Relaxed surfaces of CaGa2As2 (R-3m)

Miller indices refer to the conventional cell with roughly a = 4.0 Å, c = 25.0 Å. A slab's termination, or an adsorbate's site, needn't be the most stable one. Unless it was free, the lattice is the bulk crystal's, which may come from another functional.

A (10-14) slab (10 As, 5 Ca and 10 Ga atoms), relaxed in r2SCAN:
25
Lattice="3.9875 0 0 0 9.5109 0 0 0 28.2848" pbc="T T F"
As 1.994 3.86 8.021
Ga 0 2.407 8.05
As 1.994 8.232 8.071
Ca 0 6.113 8.156
Ga 0 0.05 8.631
Ga 1.994 4.16 10.585
As 0 5.61 11.06
Ca 1.994 7.877 11.061
As 0 0.589 11.174
Ga 1.994 2.014 11.728
Ga 0 5.828 13.565
As 1.994 7.282 14.046
Ca 0 0 14.142
As 1.994 2.229 14.239
Ga 0 3.683 14.719
Ga 1.994 7.497 16.556
As 0 8.922 17.111
Ca 1.994 1.634 17.224
As 0 3.901 17.224
Ga 1.994 5.351 17.7
Ga 0 9.461 19.654
Ca 0 3.398 20.129
As 1.994 1.278 20.214
Ga 0 7.104 20.235
As 1.994 5.651 20.264
